Relaxed structures from a DFT study of an As dangling bond (backed by two Ga and one In) near the interface of Al2O3 on In0.5Ga0.5As(110)

They can include metastable forms and reference structures, such as a clean host or a free molecule. Learned potentials proposed many of the starting structures, and made any amorphous part.

A reaction's end (Al60As54Ga30H5In24O90, net moment 1 μB), relaxed in HSE06:
263
Lattice="11.849 0 0 0 12.4576 0 0.4713 -0.3127 30.4117" pbc="T T T"
As 1.622 4.095 0.183
As 1.607 8.187 0.225
As 7.354 8.261 0.198
As 1.605 12.379 0.341
As 7.812 4.141 0.447
Ga 3.077 6.149 0.515
Ga 9.076 1.909 0.645
Ga 8.898 6.46 0.672
Ga 8.941 10.038 0.723
As 7.74 12.281 0.837
Ga 2.717 2.045 0.89
Ga 2.71 10.251 0.872
H 8.555 12.294 2.117
In 0.204 4.091 2.389
In 6.106 4.121 2.507
In 0.26 8.181 2.467
In 6.055 8.172 2.482
In 0.154 12.317 2.525
As 4.442 2.074 2.637
As 4.433 6.123 2.606
As 10.425 6.164 2.584
As 10.474 1.992 2.657
As 4.402 10.212 2.651
As 10.434 10.204 2.662
In 5.83 12.358 2.702
As 7.638 4.041 4.642
As 1.672 4.059 4.607
As 1.723 8.16 4.648
As 7.607 8.179 4.615
Ga 3.048 1.995 4.711
Ga 8.983 1.956 4.675
Ga 3.112 6.094 4.681
Ga 9.012 6.124 4.652
Ga 3.055 10.25 4.732
Ga 8.972 10.252 4.671
As 1.707 12.34 4.659
As 7.578 12.339 4.685
In 6.044 4.012 6.737
In 11.935 4.016 6.693
As 10.344 6.091 6.743
In 6.029 8.157 6.715
In 11.936 8.166 6.686
As 10.347 10.251 6.728
In 11.947 12.327 6.724
As 10.343 1.934 6.761
As 4.421 1.952 6.78
As 4.441 6.077 6.76
As 4.443 10.242 6.776
In 6.019 12.334 6.789
Ga 3.025 1.938 8.838
As 1.647 4.001 8.809
As 7.615 3.991 8.843
Ga 3.034 6.07 8.796
Ga 8.979 6.074 8.824
As 1.669 8.152 8.776
As 7.616 8.152 8.806
Ga 3.042 10.227 8.819
Ga 8.98 10.234 8.792
As 1.672 12.307 8.822
Ga 8.986 1.923 8.855
As 7.613 12.31 8.861
As 4.428 6.044 10.837
As 4.384 1.913 10.922
In 6.006 3.962 10.919
In 11.927 3.975 10.917
As 10.332 6.054 10.911
In 6.009 8.124 10.878
In 11.928 8.136 10.854
As 4.428 10.206 10.871
As 10.328 10.222 10.861
In 5.981 12.311 10.914
In 11.941 12.294 10.914
As 10.323 1.902 10.968
Ga 3.097 6.029 12.901
As 1.71 8.099 12.898
Ga 3.087 10.178 12.943
Ga 8.863 10.241 12.854
Ga 3.062 1.902 13.031
Ga 8.915 1.902 13.044
As 1.699 3.973 12.985
Ga 8.92 6.022 12.961
As 7.572 8.113 12.978
As 1.717 12.254 12.983
As 7.504 12.31 13.042
As 7.538 3.97 13.054
In 11.803 8.1 14.826
As 10.264 10.179 14.827
As 4.383 6.023 15.009
As 10.298 5.979 15.007
As 4.434 10.149 15.034
In 11.877 12.218 14.977
As 10.421 1.892 15.071
In 11.993 3.991 15.09
In 6.007 8.065 15.09
As 4.416 1.944 15.163
In 6.058 3.959 15.247
In 5.985 12.28 15.233
Ga 2.574 6.379 16.667
Ga 2.736 9.972 16.806
Ga 8.953 10.047 16.892
As 1.716 12.277 16.969
As 7.908 -0.162 17.074
Ga 2.84 2.037 17.077
Ga 8.982 5.88 17.109
As 1.06 8.218 17.091
As 7.56 7.952 17.235
As 7.794 3.741 17.285
As 1.488 4.214 17.324
Ga 9.662 1.883 17.433
H 3.49 9.606 18.227
O 3.53 6.75 18.27
O 10.324 10.049 18.291
O 10.859 2.938 18.533
O 3.421 1.574 18.917
O 4.888 4.201 18.907
O 9.967 5.573 18.907
O 10.475 0.599 18.961
Al 11.411 4.565 19.179
Al 10.981 11.432 19.182
Al 2.154 0.236 19.312
Al 6.569 4.001 19.392
Al 3.783 5.428 19.388
Al 3.865 8.029 19.447
O 5.249 9.155 19.608
H 8.732 3.046 19.714
Al 7.045 8.474 19.685
Al 9.74 9.18 19.746
O 8.033 9.937 19.694
O 0.783 11.268 19.747
O 8.784 7.729 19.907
Al 11.232 1.905 19.989
Al 4.116 2.867 19.994
O 6.294 11.741 19.969
O 5.997 2.434 20.098
O 2.791 4.209 20.221
O 3.241 11.358 20.198
O 1.143 1.429 20.28
Al 8.937 6.078 20.269
O 2.282 8.452 20.307
Al 4.924 10.74 20.335
H 8.496 3.094 20.424
O 7.268 5.385 20.375
O 0.699 5.791 20.377
O 4.524 6.648 20.432
Al 1.908 10.19 20.506
Al 6.372 0.862 20.665
O 11.289 8.636 20.657
O 10.067 10.837 20.743
O 11.096 3.688 20.802
Al 8.087 11.272 20.774
Al 0.794 7.489 20.878
O 8.089 0.609 21.067
O 6.694 7.92 21.405
Al 1.646 4.684 21.482
Al 5.869 6.18 21.526
O 3.601 2.228 21.626
O 10.7 1.233 21.655
Al 1.927 1.863 21.796
O 5.263 4.46 21.929
O 9.8 5.981 21.875
Al 11.2 10.035 21.954
O 5.399 0.638 22.053
O 1.21 10.052 22.126
O 5.042 10.357 22.096
Al 9.053 1.464 22.226
Al 10.275 4.277 22.259
O 7.74 10.54 22.386
O 1.207 3.257 22.545
Al 6.445 9.267 22.519
O 8.845 3.198 22.632
O 2.558 5.54 22.711
O 0.552 7.174 22.685
O 1.459 0.569 22.937
Al 4.891 2.239 22.946
Al 11.521 0.494 23.038
Al 10.619 7.231 22.992
O 5.166 6.634 23.117
O 10.426 8.965 23.161
Al 4.84 11.814 23.197
Al 4.253 5.095 23.298
O 11.058 11.321 23.277
O 8.951 0.5 23.7
O 11.203 4.478 23.718
Al 1.984 9.773 23.688
O 2.897 8.284 23.808
O 6.503 2.151 23.905
Al 1.947 6.726 23.909
Al 7.967 11.446 23.934
O 4.138 0.877 24.066
Al 7.701 3.433 24.097
O 4.258 3.53 24.113
O 3.197 11.047 24.095
O 6.132 8.79 24.16
O 6.293 11.841 24.207
O 11.201 1.633 24.335
Al 0.517 3.051 24.304
Al 4.53 7.689 24.361
Al 2.422 0.59 24.451
O 7.092 4.899 24.638
O 10.14 6.785 24.618
Al 10.734 10.115 24.579
O 3.556 6.117 24.889
O 0.716 9.776 24.888
O 8.883 10.355 24.946
O 2.075 2.254 24.977
Al 6.114 0.88 25.204
Al 9.54 1.35 25.218
Al 11.261 5.409 25.262
O 8.886 2.998 25.353
O 0.906 6.489 25.396
Al 3.689 2.828 25.594
O 12.118 3.907 25.855
Al 6.551 8.56 25.878
Al 3.32 11.047 25.944
O 2.094 -0.142 26.029
O 7.768 0.593 25.954
O 7.539 7.087 26.096
O 4.828 8.2 26.094
Al 9.287 7.09 26.15
O 5.019 1.822 26.325
Al 6.889 5.375 26.277
O 4.911 11.401 26.318
O 10.787 10.353 26.358
Al 3.785 5.665 26.602
O 2.998 4.04 26.746
O 10.214 5.707 26.753
O 2.521 9.735 26.804
Al 0.665 9.992 26.754
Al 8.997 10.142 26.771
O 10.131 1.471 26.867
O 7.158 9.857 26.906
O 5.379 5.454 27.003
Al 1.202 6.876 27.147
Al 9.01 3.097 27.154
Al 1.331 3.724 27.256
O 9.471 8.421 27.285
O 2.919 7.005 27.437
O 7.74 4.342 27.484
Al 3.762 8.605 27.483
O 12.167 8.331 27.593
Al 7.93 0.384 27.711
Al 5.761 10.741 27.684
Al 1.777 0.378 27.773
O 0.958 2.028 27.82
O 0.511 11.518 27.939
O 0.757 5.326 27.953
O 9.092 11.516 27.958
Al 4.969 1.222 28.067
Al 11.102 1.904 28.245
O 6.296 -0.102 28.268
O 3.388 0.608 28.283
O 8.081 2.025 28.278
O 10.422 3.559 28.316
Al 10.87 5.262 28.338
O 4.77 9.568 28.488
Al 10.678 8.296 28.618
Al 6.969 3.339 28.842
Al 10.737 11.525 28.77
O 5.457 2.582 28.997
O 10.513 6.646 29.351
O 10.701 0.751 29.501
O 10.583 9.857 29.488
H 4.625 5.84 29.779

A reaction's end (Al60As54Ga30H5In24O90, net moment 1 μB), relaxed in HSE06:
263
Lattice="11.849 0 0 0 12.4576 0 0.4713 -0.3127 30.4117" pbc="T T T"
As 1.64 4.115 0.171
As 1.626 8.207 0.204
As 7.359 8.263 0.19
As 1.63 12.412 0.321
As 7.816 4.14 0.45
Ga 3.094 6.166 0.509
Ga 9.082 1.913 0.642
Ga 8.902 6.461 0.665
Ga 8.943 10.038 0.72
Ga 2.729 10.275 0.842
As 7.752 12.285 0.832
Ga 2.748 2.076 0.881
H 8.568 12.295 2.111
In 0.222 4.101 2.375
In 0.276 8.193 2.446
In 6.118 4.131 2.507
In 6.064 8.181 2.475
In 0.172 12.33 2.503
As 10.492 2.002 2.641
As 4.461 2.084 2.633
As 4.445 6.132 2.599
As 10.443 6.174 2.565
As 4.414 10.224 2.628
As 10.452 10.215 2.644
In 5.845 12.366 2.696
As 1.689 4.067 4.593
As 7.663 4.05 4.623
Ga 9.034 6.135 4.635
As 1.74 8.169 4.627
As 7.628 8.188 4.598
As 1.724 12.346 4.638
Ga 3.062 2.001 4.7
Ga 9.004 1.963 4.659
Ga 3.127 6.102 4.671
Ga 3.072 10.257 4.712
Ga 8.993 10.261 4.656
As 7.598 12.347 4.673
As 10.368 1.938 6.74
In 0.107 4.022 6.681
In 6.062 4.018 6.704
As 4.461 6.085 6.742
As 10.369 6.1 6.721
In 0.109 8.175 6.667
In 6.051 8.163 6.697
As 10.367 10.258 6.712
In 0.121 12.33 6.705
As 4.441 1.957 6.763
As 4.464 10.248 6.753
In 6.039 12.34 6.775
Ga 3.049 1.939 8.823
Ga 9.013 1.924 8.831
As 1.673 4.005 8.792
As 7.647 3.994 8.792
Ga 3.056 6.076 8.777
Ga 9.005 6.08 8.798
As 1.694 8.159 8.754
As 7.64 8.156 8.786
Ga 3.069 10.23 8.798
Ga 9.002 10.238 8.776
As 1.698 12.308 8.799
As 7.636 12.315 8.844
In 6.026 3.962 10.844
As 4.452 6.047 10.813
In 11.953 8.142 10.831
As 4.458 10.208 10.849
As 10.352 10.224 10.842
As 4.409 1.912 10.904
As 10.356 1.899 10.939
In 11.954 3.977 10.901
As 10.363 6.057 10.881
In 6.036 8.124 10.859
In 6.011 12.312 10.9
In 11.97 12.291 10.891
Ga 8.902 10.231 12.848
As 7.586 3.96 12.944
Ga 3.115 6.035 12.875
Ga 8.956 6.023 12.931
As 1.74 8.107 12.869
Ga 3.12 10.18 12.921
Ga 3.082 1.901 13.015
Ga 8.956 1.886 13.015
As 1.721 3.974 12.972
As 7.602 8.109 12.957
As 1.748 12.252 12.958
As 7.538 12.3 13.027
In 11.859 8.081 14.818
As 10.317 10.164 14.815
As 4.407 6.03 14.973
As 10.341 5.979 14.973
As 4.457 10.143 15.018
In 11.917 12.212 14.957
As 10.451 1.876 15.053
In 6.052 3.959 15.065
In 12.026 3.975 15.089
In 6.043 8.066 15.074
As 4.423 1.932 15.153
In 6.005 12.281 15.211
Ga 2.641 6.299 16.697
Ga 2.761 9.927 16.794
Ga 9.001 10.067 16.876
As 7.905 3.757 16.966
As 1.723 12.231 16.985
As 7.924 -0.152 17.056
Ga 2.837 1.994 17.082
Ga 9.02 5.946 17.074
As 1.117 8.146 17.089
As 7.593 7.991 17.218
As 1.504 4.169 17.337
Ga 9.658 1.858 17.423
H 6.97 3.864 18.128
H 3.53 9.52 18.198
O 3.666 6.642 18.266
O 10.374 10.07 18.277
O 10.854 2.924 18.494
O 3.405 1.529 18.948
O 9.958 5.602 18.871
O 10.42 0.593 18.977
O 5.143 4.093 19.212
Al 11.352 4.539 19.188
Al 10.994 11.45 19.189
Al 2.125 0.202 19.345
Al 4.008 5.379 19.441
Al 3.882 8.004 19.405
O 5.268 9.136 19.582
Al 7.087 8.529 19.671
Al 9.784 9.209 19.731
O 8.081 9.989 19.651
O 0.783 11.264 19.779
O 8.827 7.78 19.881
Al 11.138 1.92 19.995
O 6.269 11.68 20.013
Al 4.062 2.784 20.061
H 7.99 3.295 20.235
O 2.881 4.224 20.221
O 3.227 11.292 20.193
O 1.065 1.422 20.27
Al 8.957 6.127 20.258
O 2.28 8.41 20.275
O 0.694 5.731 20.388
Al 4.902 10.678 20.388
Al 6.516 3.988 20.466
O 7.268 5.678 20.468
O 4.55 6.702 20.478
Al 1.894 10.141 20.511
O 5.74 2.334 20.712
O 11.326 8.634 20.653
Al 6.261 0.723 20.845
O 10.928 3.669 20.779
O 10.094 10.836 20.753
Al 8.11 11.269 20.792
Al 0.801 7.445 20.859
O 8.001 0.584 21.139
O 6.761 8.074 21.428
Al 1.728 4.694 21.476
Al 5.955 6.439 21.55
O 10.614 1.257 21.672
O 3.45 2.187 21.695
Al 1.781 1.853 21.811
O 5.55 4.629 21.919
O 9.817 6.011 21.868
Al 11.215 10.025 21.966
O 5.129 0.365 22.084
O 1.221 10.022 22.146
O 4.985 10.221 22.14
Al 8.955 1.536 22.22
Al 10.185 4.285 22.263
O 7.762 10.577 22.414
O 1.121 3.306 22.505
Al 6.478 9.328 22.592
O 8.761 3.235 22.728
O 2.674 5.511 22.706
O 0.588 7.124 22.678
Al 4.801 2.012 22.914
O 1.349 0.578 22.978
Al 10.648 7.214 22.993
Al 11.394 0.5 23.068
O 5.203 6.711 23.137
O 10.446 8.945 23.163
Al 4.414 5.101 23.312
O 11.037 11.303 23.294
Al 4.727 11.621 23.292
O 8.95 0.525 23.7
O 11.133 4.485 23.724
Al 1.958 9.713 23.719
O 6.439 2.006 23.842
O 2.89 8.242 23.848
Al 1.994 6.668 23.9
O 4.284 3.47 23.988
Al 7.954 11.484 23.976
Al 7.544 3.373 24.14
O 3.186 10.952 24.145
O 4.075 0.811 24.182
O 6.153 8.807 24.216
O 6.245 11.748 24.202
Al 0.456 3.086 24.28
O 11.151 1.667 24.358
Al 4.537 7.715 24.397
Al 2.324 0.645 24.476
O 10.136 6.797 24.624
Al 10.712 10.097 24.59
O 6.816 4.784 24.725
O 2.046 2.32 24.942
O 3.641 6.084 24.904
O 0.688 9.743 24.91
O 8.867 10.35 24.955
Al 5.984 0.756 25.237
Al 9.488 1.385 25.217
Al 11.243 5.416 25.259
O 8.765 2.998 25.39
O 0.926 6.457 25.377
Al 3.702 2.849 25.519
O 12.084 3.912 25.849
O 7.706 0.528 25.931
Al 6.55 8.553 25.922
O 2.03 -0.126 26.027
Al 3.294 11.097 25.98
O 7.522 7.054 26.085
O 4.816 8.233 26.126
Al 9.271 7.088 26.152
O 5.015 1.875 26.329
Al 6.82 5.371 26.346
O 4.902 11.508 26.31
O 10.767 10.359 26.372
Al 3.791 5.676 26.636
O 3.006 4.045 26.704
O 10.204 5.711 26.754
O 2.505 9.774 26.831
Al 0.643 9.996 26.765
Al 8.979 10.153 26.778
O 10.072 1.484 26.87
O 7.134 9.872 26.93
Al 1.186 6.87 27.129
Al 8.959 3.112 27.178
Al 1.336 3.722 27.215
O 5.36 5.541 27.16
O 9.441 8.423 27.282
O 2.896 7.025 27.426
O 7.711 4.366 27.531
Al 3.732 8.626 27.503
O 12.146 8.322 27.578
Al 7.904 0.391 27.695
Al 5.741 10.783 27.681
Al 1.743 0.385 27.795
O 0.934 2.039 27.804
O 0.755 5.316 27.937
O 0.487 11.522 27.95
O 9.068 11.527 27.963
Al 4.943 1.259 28.064
O 3.373 0.604 28.244
Al 11.076 1.917 28.228
O 6.271 -0.073 28.278
O 8.024 2.03 28.272
O 10.389 3.564 28.318
Al 10.869 5.258 28.333
O 4.733 9.627 28.481
Al 10.659 8.294 28.61
Al 10.712 11.531 28.77
Al 6.934 3.348 28.875
O 5.414 2.6 29.032
O 10.513 6.644 29.344
O 10.689 0.764 29.489
O 10.57 9.857 29.476
H 4.647 5.861 29.782

A reaction's end (Al60As54Ga30H3In24O90, net moment 1 μB), relaxed in HSE06:
261
Lattice="11.849 0 0 0 12.4576 0 0.4713 -0.3127 30.4117" pbc="T T T"
As 1.629 4.122 0.169
As 1.614 8.224 0.205
As 7.36 8.266 0.183
As 1.618 12.425 0.327
As 7.816 4.147 0.437
Ga 3.081 6.181 0.501
Ga 9.076 1.915 0.647
Ga 8.903 6.462 0.663
Ga 8.946 10.036 0.718
As 7.745 12.286 0.827
Ga 2.732 2.086 0.895
Ga 2.715 10.288 0.86
H 8.558 12.295 2.108
In 0.21 4.118 2.379
In 6.108 4.15 2.5
In 0.266 8.208 2.454
In 6.057 8.198 2.47
In 0.157 12.347 2.511
As 10.478 2.019 2.646
As 4.45 2.102 2.636
As 4.433 6.151 2.589
As 10.431 6.19 2.571
As 4.403 10.24 2.638
As 10.441 10.23 2.649
In 5.835 12.383 2.697
As 1.675 4.092 4.595
As 7.642 4.076 4.628
Ga 9.016 6.16 4.642
As 1.725 8.192 4.635
As 7.61 8.214 4.599
As 1.709 12.371 4.644
Ga 3.049 2.026 4.708
Ga 8.985 1.989 4.665
Ga 3.114 6.127 4.668
Ga 3.058 10.281 4.724
Ga 8.976 10.285 4.662
As 7.582 12.372 4.677
As 10.345 1.973 6.744
In 6.044 4.052 6.723
In 11.936 4.056 6.684
As 4.442 6.117 6.742
As 10.347 6.132 6.729
In 6.032 8.197 6.705
In 11.938 8.207 6.678
As 10.348 10.29 6.717
In 11.949 12.365 6.713
As 4.424 1.989 6.77
As 4.444 10.281 6.767
In 6.023 12.371 6.787
Ga 3.026 1.979 8.831
Ga 8.987 1.967 8.838
As 1.651 4.045 8.795
As 7.617 4.037 8.822
Ga 3.034 6.117 8.779
Ga 8.981 6.12 8.812
As 1.669 8.198 8.766
As 7.616 8.198 8.794
Ga 3.043 10.271 8.816
Ga 8.98 10.279 8.787
As 1.671 12.349 8.81
As 7.611 12.355 8.858
As 4.425 6.1 10.815
In 5.986 -0.099 10.924
As 4.385 1.959 10.908
As 10.324 1.951 10.94
In 5.999 4.014 10.894
In 11.93 4.02 10.906
As 10.339 6.102 10.893
In 6.008 8.179 10.871
In 11.932 8.193 10.852
As 4.423 10.261 10.873
As 10.325 10.269 10.854
In 11.939 12.34 10.905
Ga 3.077 6.095 12.87
Ga 8.913 6.06 12.935
As 1.707 8.174 12.902
Ga 8.863 10.287 12.857
As 7.506 -0.105 13.046
Ga 3.074 1.943 13.027
Ga 8.917 1.937 13.015
As 1.712 4.022 12.968
As 7.531 4.007 13.018
As 7.568 8.154 12.968
Ga 3.102 10.248 12.966
As 1.705 12.315 12.982
In 11.784 8.168 14.824
As 10.243 10.24 14.845
In 11.824 12.297 14.949
As 10.306 6.029 14.968
As 4.354 6.081 14.973
As 4.486 10.259 15.045
As 4.442 1.951 15.144
As 10.375 2 15.057
In 11.992 4.029 15.06
In 5.985 8.126 15.077
In 6.016 4.031 15.201
In 6.155 -0.087 15.352
Ga 2.554 6.338 16.654
Ga 2.752 9.939 16.763
Ga 8.927 10.227 16.923
Ga 2.821 1.96 17.015
Ga 8.93 5.943 17.033
As 1.673 12.229 16.962
As 1.069 8.197 17.082
As 7.763 3.806 17.176
As 7.575 8.044 17.188
As 1.477 4.155 17.322
As 7.778 -0.085 17.444
Ga 9.591 1.663 17.416
O 3.559 6.671 18.243
H 3.49 9.509 18.21
O 10.362 10.009 18.281
O 10.761 2.826 18.477
O 9.979 5.554 18.847
O 3.42 1.481 18.898
O 10.51 0.502 18.992
O 5.011 4.123 19.081
Al 11.328 4.439 19.081
Al 11.026 11.357 19.193
Al 2.136 0.16 19.305
Al 3.85 5.38 19.375
Al 3.872 8.008 19.368
Al 7.074 8.489 19.627
O 5.267 9.112 19.586
Al 9.772 9.139 19.727
O 8.091 9.912 19.691
O 0.821 11.209 19.766
O 8.8 7.7 19.863
Al 11.191 1.846 19.964
Al 4.044 2.752 19.962
O 6.307 11.616 20.093
O 2.829 4.166 20.203
Al 9.021 6.066 20.238
O 3.256 11.288 20.209
O 1.129 1.391 20.264
Al 6.269 4.074 20.331
O 2.304 8.391 20.299
O 5.947 2.355 20.403
O 0.724 5.737 20.399
O 4.578 6.65 20.394
Al 4.916 10.648 20.386
O 7.37 5.433 20.499
Al 1.934 10.122 20.524
O 10.978 3.629 20.738
O 11.31 8.579 20.669
Al 6.343 0.735 20.76
O 10.11 10.787 20.755
Al 8.12 11.244 20.762
Al 0.818 7.43 20.868
O 8.075 0.579 21.101
O 6.753 7.992 21.401
Al 1.691 4.665 21.462
Al 5.923 6.398 21.54
O 3.571 2.193 21.646
O 10.691 1.212 21.667
Al 1.885 1.832 21.785
O 5.426 4.586 21.835
O 9.854 5.969 21.858
Al 11.222 9.988 21.962
O 5.264 0.456 22.072
O 1.234 9.996 22.145
O 5.013 10.227 22.142
Al 9.043 1.452 22.228
Al 10.247 4.245 22.23
O 7.785 10.535 22.398
O 1.174 3.251 22.502
O 8.784 3.183 22.604
Al 6.498 9.288 22.557
O 2.642 5.49 22.693
O 0.599 7.122 22.692
O 1.443 0.547 22.947
Al 11.498 0.458 23.043
Al 4.839 2.018 22.971
Al 10.662 7.194 22.984
O 5.193 6.651 23.12
O 10.457 8.923 23.174
Al 4.339 5.079 23.289
O 11.076 11.28 23.288
Al 4.788 11.659 23.253
O 8.972 0.481 23.706
O 11.168 4.428 23.707
Al 1.99 9.709 23.713
O 2.914 8.229 23.83
O 6.477 2.021 23.868
Al 1.987 6.667 23.894
O 4.304 3.467 24.01
Al 7.985 11.434 23.95
O 4.114 0.788 24.144
Al 7.634 3.346 24.099
O 3.215 10.96 24.131
O 6.173 8.757 24.181
O 6.288 11.746 24.195
O 11.209 1.605 24.343
Al 0.5 3.038 24.278
Al 4.552 7.685 24.382
Al 2.374 0.597 24.474
O 6.957 4.792 24.642
O 10.156 6.749 24.607
Al 10.746 10.079 24.588
O 2.09 2.276 24.937
O 3.626 6.065 24.883
O 0.723 9.728 24.907
O 8.897 10.324 24.949
Al 6.051 0.744 25.248
Al 9.543 1.329 25.215
Al 11.267 5.377 25.246
O 8.851 2.962 25.34
O 0.937 6.436 25.375
Al 3.721 2.833 25.545
O 12.121 3.878 25.839
O 7.751 0.524 25.945
Al 6.578 8.528 25.897
O 2.073 -0.151 26.034
Al 3.335 11.069 25.973
O 7.555 7.037 26.067
Al 9.304 7.062 26.14
O 4.844 8.198 26.106
O 5.033 1.839 26.318
Al 6.876 5.34 26.276
O 4.942 11.482 26.3
O 10.798 10.343 26.365
Al 3.806 5.652 26.614
O 3.018 4.026 26.711
O 10.231 5.681 26.743
O 2.54 9.746 26.817
Al 0.675 9.977 26.763
Al 9.01 10.128 26.772
O 10.122 1.459 26.863
O 7.164 9.845 26.908
Al 9.009 3.081 27.146
O 5.394 5.47 27.055
Al 1.208 6.851 27.125
Al 1.349 3.702 27.231
O 9.475 8.399 27.269
O 2.924 6.999 27.415
O 7.75 4.331 27.473
Al 3.764 8.599 27.491
O 12.174 8.306 27.574
Al 7.941 0.371 27.708
Al 5.778 10.757 27.671
Al 1.778 0.357 27.808
O 0.966 2.013 27.81
O 0.772 5.302 27.933
O 0.518 11.494 27.949
O 9.098 11.501 27.959
Al 4.976 1.233 28.063
O 3.409 0.577 28.25
Al 11.107 1.891 28.238
O 6.305 -0.097 28.273
O 8.074 2.015 28.262
O 10.425 3.541 28.305
Al 10.886 5.241 28.332
O 4.771 9.596 28.461
Al 10.686 8.277 28.608
Al 6.974 3.337 28.84
Al 10.742 11.509 28.773
O 5.456 2.591 28.997
O 10.526 6.628 29.336
O 10.708 0.738 29.49
O 10.59 9.838 29.476
H 4.621 5.875 29.757
